Relaxed crystal structures

Li4PdO3 (Pmmm), relaxed in r2SCAN:
{"group": "Pmmm", "cell": {"a": 3.438, "b": 3.07, "c": 7.073}, "sites": [["Pd", "1a", 0, 0, 0], ["O", "2r", 0, 0.5, 0.1953], ["O", "1d", 0.5, 0, 0.5], ["Li", "2t", 0.5, 0.5, 0.3204], ["Li", "2q", 0, 0, 0.3522]]}

Li3AuO4 (Cmmm), relaxed in r2SCAN:
{"group": "Cmmm", "cell": {"a": 6.117, "b": 7.911, "c": 3.052}, "sites": [["Au", "2a", 0, 0, 0], ["Li", "2b", 0.5, 0, 0], ["Li", "4f", 0.25, 0.25, 0.5], ["O", "4h", 0.2157, 0, 0.5], ["O", "4i", 0, 0.2541, 0]]}

Li3BiO4 (C2/m), relaxed in r2SCAN:
{"group": "C2/m", "cell": {"a": 10.083, "b": 3.183, "c": 5.229, "beta": 102.76}, "sites": [["Bi", "2a", 0, 0, 0], ["Li", "2d", 0, 0.5, 0.5], ["Li", "4i", 0.2524, 0, 0.7081], ["O", "4i", 0.1239, 0, 0.3634], ["O", "4i", 0.382, 0, 0.1174]]}

Li3BiO4 (I4/mmm), relaxed in r2SCAN:
{"group": "I4/mmm", "cell": {"a": 4.318, "c": 8.505}, "sites": [["Bi", "2a", 0, 0, 0], ["Li", "2b", 0, 0, 0.5], ["Li", "4d", 0, 0.5, 0.25], ["O", "4c", 0, 0.5, 0], ["O", "4e", 0, 0, 0.2354]]}

Li2NiO3 (Immm), relaxed in r2SCAN:
{"group": "Immm", "cell": {"a": 3.907, "b": 2.756, "c": 8.731}, "sites": [["Ni", "2a", 0, 0, 0], ["Li", "4i", 0, 0, 0.3321], ["O", "4j", 0.5, 0, 0.356], ["O", "2b", 0, 0.5, 0.5]]}
